Relaxed structures: F-43m TiCoSb(100) on P63/mmc CuAlO2(10-10)

4 cells of TiCoSb(100) on 2 of CuAlO2(10-10), with [010] along [1-210]; the film is strained by −2.9% and −3.3% in the plane and +1.8% along its normal. The learned potential PET-MAD placed the film on the substrate, for up to three pairs of terminations. DFT then relaxed up to 6 Å on each side of the interface, with the rest of the substrate held and the rest of the film rigid, and the same atoms of each slab alone.

The interface (32 Al, 32 Co, 32 Cu, 64 O, 32 Sb and 32 Ti atoms), relaxed in r2SCAN+rVV10:
224
Lattice="5.667 0 0 0 11.297 0 0 0 57.6" pbc="T T F"
O 0 0.961 6.892
O 2.833 0.961 6.892
Cu 0 2.819 6.863
Cu 2.834 2.819 6.863
O 2.831 4.678 6.893
O 5.665 4.678 6.893
Al 1.416 0.203 7.71
Al 4.25 0.203 7.71
Al 1.415 5.437 7.71
Al 4.249 5.437 7.71
O 2.831 6.596 8.42
O 5.665 6.596 8.42
O 2.833 10.343 8.422
O 5.666 10.343 8.422
Cu 2.831 8.469 8.52
Cu 5.665 8.469 8.52
O 1.417 0.965 9.398
O 4.251 0.965 9.398
Cu 1.416 2.822 9.396
Cu 4.249 2.822 9.396
O 1.416 4.679 9.398
O 4.249 4.679 9.398
Al 2.833 5.67 10.156
Al 5.666 5.67 10.156
Al 0 11.273 10.157
Al 2.833 11.273 10.157
O 1.416 6.624 10.969
O 4.25 6.624 10.969
Cu 1.418 8.472 10.961
Cu 4.251 8.472 10.961
O 1.417 10.319 10.97
O 4.251 10.319 10.97
O 0 0.956 11.802
O 2.834 0.956 11.802
Cu 0.001 2.824 11.799
Cu 2.834 2.824 11.799
O 2.833 4.691 11.801
O 5.666 4.691 11.801
Al 1.417 0 12.619
Al 4.25 0 12.619
Al 1.417 5.649 12.619
Al 4.25 5.649 12.619
O 0 6.611 13.437
O 2.834 6.611 13.437
Cu 0 8.473 13.437
Cu 2.834 8.473 13.437
O 0 10.334 13.437
O 2.834 10.334 13.437
O 1.417 0.963 14.255
O 4.25 0.963 14.255
Cu 1.417 2.824 14.255
Cu 4.25 2.824 14.255
O 1.417 4.686 14.255
O 4.25 4.686 14.255
Al 0 0 15.073
Al 2.834 0 15.073
Al 0 5.649 15.073
Al 2.834 5.649 15.073
O 1.417 6.611 15.891
O 4.25 6.611 15.891
Cu 1.417 8.473 15.891
Cu 4.25 8.473 15.891
O 1.417 10.334 15.891
O 4.25 10.334 15.891
O 0 0.963 16.709
O 2.834 0.963 16.709
Cu 0 2.824 16.709
Cu 2.834 2.824 16.709
O 0 4.686 16.709
O 2.834 4.686 16.709
Al 1.417 0 17.526
Al 4.25 0 17.526
Al 1.417 5.649 17.526
Al 4.25 5.649 17.526
O 0 6.611 18.345
O 2.834 6.611 18.345
Cu 0 8.473 18.345
Cu 2.834 8.473 18.345
O 0 10.334 18.345
O 2.834 10.334 18.345
O 1.417 0.963 19.162
O 4.25 0.963 19.162
Cu 1.417 2.824 19.162
Cu 4.25 2.824 19.162
O 1.417 4.686 19.162
O 4.25 4.686 19.162
Al 0 0 19.98
Al 2.834 0 19.98
Al 0 5.649 19.98
Al 2.834 5.649 19.98
O 1.42 6.607 20.801
O 4.258 6.608 20.799
Cu 1.417 8.473 20.805
Cu 4.251 8.473 20.801
O 1.414 10.339 20.801
O 4.243 10.338 20.799
O 2.824 0.975 21.627
O 5.655 0.971 21.629
Cu 0 2.822 21.63
Cu 2.834 2.827 21.63
O 0.011 4.674 21.627
O 2.846 4.678 21.629
Al 1.406 0.018 22.441
Al 4.229 0.013 22.433
Al 1.428 5.631 22.441
Al 4.272 5.636 22.433
O 0.022 6.596 23.239
O 2.853 6.627 23.2
Cu 2.837 8.491 23.232
Cu 5.665 8.456 23.232
O 5.649 10.32 23.201
O 2.813 10.351 23.24
O 1.377 0.961 24.146
O 4.236 0.971 24.147
Cu 1.417 2.825 24.078
Cu 4.251 2.825 24.061
O 1.458 4.69 24.147
O 4.267 4.679 24.146
Al 2.896 5.808 24.837
Al 5.606 11.139 24.838
Al 0.017 5.733 24.921
Al 2.819 11.216 24.922
O 1.467 6.611 25.649
O 4.282 6.608 25.668
O 1.369 10.338 25.651
O 4.221 10.339 25.67
Cu 1.417 8.474 25.785
Cu 4.252 8.474 25.774
Co 1.309 5.776 27.365
Co 1.539 11.179 27.363
Sb 2.949 1.527 28.529
Sb 5.57 4.129 28.531
Ti 0.109 1.334 28.742
Ti 2.743 4.322 28.744
Sb 2.925 7.175 28.674
Sb 5.594 9.779 28.675
Ti 0.077 6.985 28.756
Ti 2.775 9.968 28.754
Co 4.256 0.03 30.191
Co 1.427 2.828 30.167
Co 4.263 5.626 30.191
Co 1.427 8.477 30.243
Ti 2.842 1.414 31.628
Ti 0.011 4.242 31.628
Sb 0.012 1.424 31.682
Sb 2.841 4.232 31.683
Sb 0 7.06 31.692
Ti 2.837 7.058 31.665
Ti 0.016 9.895 31.665
Sb 2.853 9.894 31.692
Co 1.427 0.004 33.161
Co 4.26 2.828 33.161
Co 1.427 5.652 33.161
Co 4.26 8.477 33.161
Ti 0.01 1.416 34.647
Sb 2.843 1.416 34.647
Sb 0.01 4.24 34.647
Ti 2.843 4.24 34.647
Ti 0.01 7.065 34.647
Sb 2.843 7.065 34.647
Sb 0.01 9.889 34.647
Ti 2.843 9.889 34.647
Co 4.26 0.004 36.133
Co 1.427 2.828 36.133
Co 4.26 5.652 36.133
Co 1.427 8.477 36.133
Sb 0.01 1.416 37.619
Ti 2.843 1.416 37.619
Ti 0.01 4.24 37.619
Sb 2.843 4.24 37.619
Sb 0.01 7.065 37.619
Ti 2.843 7.065 37.619
Ti 0.01 9.889 37.619
Sb 2.843 9.889 37.619
Co 1.427 0.004 39.105
Co 4.26 2.828 39.105
Co 1.427 5.652 39.105
Co 4.26 8.477 39.105
Ti 0.01 1.416 40.591
Sb 2.843 1.416 40.591
Sb 0.01 4.24 40.591
Ti 2.843 4.24 40.591
Ti 0.01 7.065 40.591
Sb 2.843 7.065 40.591
Sb 0.01 9.889 40.591
Ti 2.843 9.889 40.591
Co 4.26 0.004 42.077
Co 1.427 2.828 42.077
Co 4.26 5.652 42.077
Co 1.427 8.477 42.077
Sb 0.01 1.416 43.563
Ti 2.843 1.416 43.563
Ti 0.01 4.24 43.563
Sb 2.843 4.24 43.563
Sb 0.01 7.065 43.563
Ti 2.843 7.065 43.563
Ti 0.01 9.889 43.563
Sb 2.843 9.889 43.563
Co 1.427 0.004 45.049
Co 4.26 2.828 45.049
Co 1.427 5.652 45.049
Co 4.26 8.477 45.049
Sb 2.841 1.418 46.495
Sb 0.008 4.241 46.493
Sb 2.841 7.067 46.495
Sb 0.008 9.89 46.493
Ti 0.007 1.418 46.567
Ti 2.843 4.241 46.566
Ti 0.007 7.067 46.567
Ti 2.843 9.889 46.566
Co 4.259 0.005 48.001
Co 1.425 2.831 48.001
Co 4.259 5.654 48.001
Co 1.425 8.48 48.001
Ti 5.53 4.102 49.349
Ti 5.53 9.751 49.349
Ti 2.981 1.562 49.353
Ti 2.981 7.211 49.353
Sb 0.166 1.26 49.633
Sb 2.676 4.409 49.636
Sb 0.166 6.908 49.633
Sb 2.676 10.058 49.636
Co 4.249 2.829 50.727
Co 4.249 8.477 50.727

The strained slab of F-43m TiCoSb(100) alone (32 Co, 32 Sb and 32 Ti atoms), relaxed in r2SCAN+rVV10:
96
Lattice="5.667 0 0 0 11.297 0 0 0 38.4" pbc="T T F"
Co 1.435 0.003 7.562
Co 1.435 5.651 7.562
Sb 2.987 1.555 8.662
Sb 5.547 4.104 8.662
Sb 2.987 7.203 8.662
Sb 5.547 9.752 8.662
Ti 0.132 1.304 8.887
Ti 2.734 4.355 8.886
Ti 0.132 6.952 8.887
Ti 2.734 10.004 8.886
Co 4.267 0.005 10.297
Co 1.433 2.829 10.298
Co 4.267 5.654 10.297
Co 1.433 8.477 10.298
Ti 2.844 1.411 11.725
Ti 0.024 4.248 11.725
Ti 2.844 7.059 11.725
Ti 0.024 9.897 11.725
Sb 0.012 1.421 11.796
Sb 2.855 4.237 11.795
Sb 0.012 7.07 11.796
Sb 2.855 9.886 11.795
Co 1.434 0.005 13.257
Co 4.267 2.829 13.257
Co 1.434 5.654 13.257
Co 4.267 8.478 13.257
Ti 0.017 1.417 14.743
Sb 2.851 1.417 14.743
Sb 0.017 4.242 14.743
Ti 2.851 4.242 14.743
Ti 0.017 7.066 14.743
Sb 2.851 7.066 14.743
Sb 0.017 9.89 14.743
Ti 2.851 9.89 14.743
Co 4.267 0.005 16.229
Co 1.434 2.829 16.229
Co 4.267 5.654 16.229
Co 1.434 8.478 16.229
Sb 0.017 1.417 17.715
Ti 2.851 1.417 17.715
Ti 0.017 4.242 17.715
Sb 2.851 4.242 17.715
Sb 0.017 7.066 17.715
Ti 2.851 7.066 17.715
Ti 0.017 9.89 17.715
Sb 2.851 9.89 17.715
Co 1.434 0.005 19.201
Co 4.267 2.829 19.201
Co 1.434 5.654 19.201
Co 4.267 8.478 19.201
Ti 0.017 1.417 20.687
Sb 2.851 1.417 20.687
Sb 0.017 4.242 20.687
Ti 2.851 4.242 20.687
Ti 0.017 7.066 20.687
Sb 2.851 7.066 20.687
Sb 0.017 9.89 20.687
Ti 2.851 9.89 20.687
Co 4.267 0.005 22.173
Co 1.434 2.829 22.173
Co 4.267 5.654 22.173
Co 1.434 8.478 22.173
Sb 0.017 1.417 23.659
Ti 2.851 1.417 23.659
Ti 0.017 4.242 23.659
Sb 2.851 4.242 23.659
Sb 0.017 7.066 23.659
Ti 2.851 7.066 23.659
Ti 0.017 9.89 23.659
Sb 2.851 9.89 23.659
Co 1.434 0.005 25.145
Co 4.267 2.829 25.145
Co 1.434 5.654 25.145
Co 4.267 8.478 25.145
Sb 2.849 1.419 26.591
Sb 0.015 4.242 26.589
Sb 2.849 7.068 26.591
Sb 0.015 9.891 26.589
Ti 0.014 1.419 26.663
Ti 2.85 4.242 26.662
Ti 0.014 7.068 26.663
Ti 2.85 9.89 26.662
Co 4.266 0.006 28.097
Co 1.432 2.833 28.098
Co 4.266 5.655 28.097
Co 1.432 8.481 28.098
Ti 2.988 1.563 29.449
Ti 5.537 4.103 29.445
Ti 2.988 7.212 29.449
Ti 5.537 9.752 29.445
Sb 0.173 1.261 29.729
Sb 2.684 4.41 29.732
Sb 0.173 6.909 29.729
Sb 2.684 10.059 29.732
Co 4.256 2.83 30.823
Co 4.256 8.478 30.823
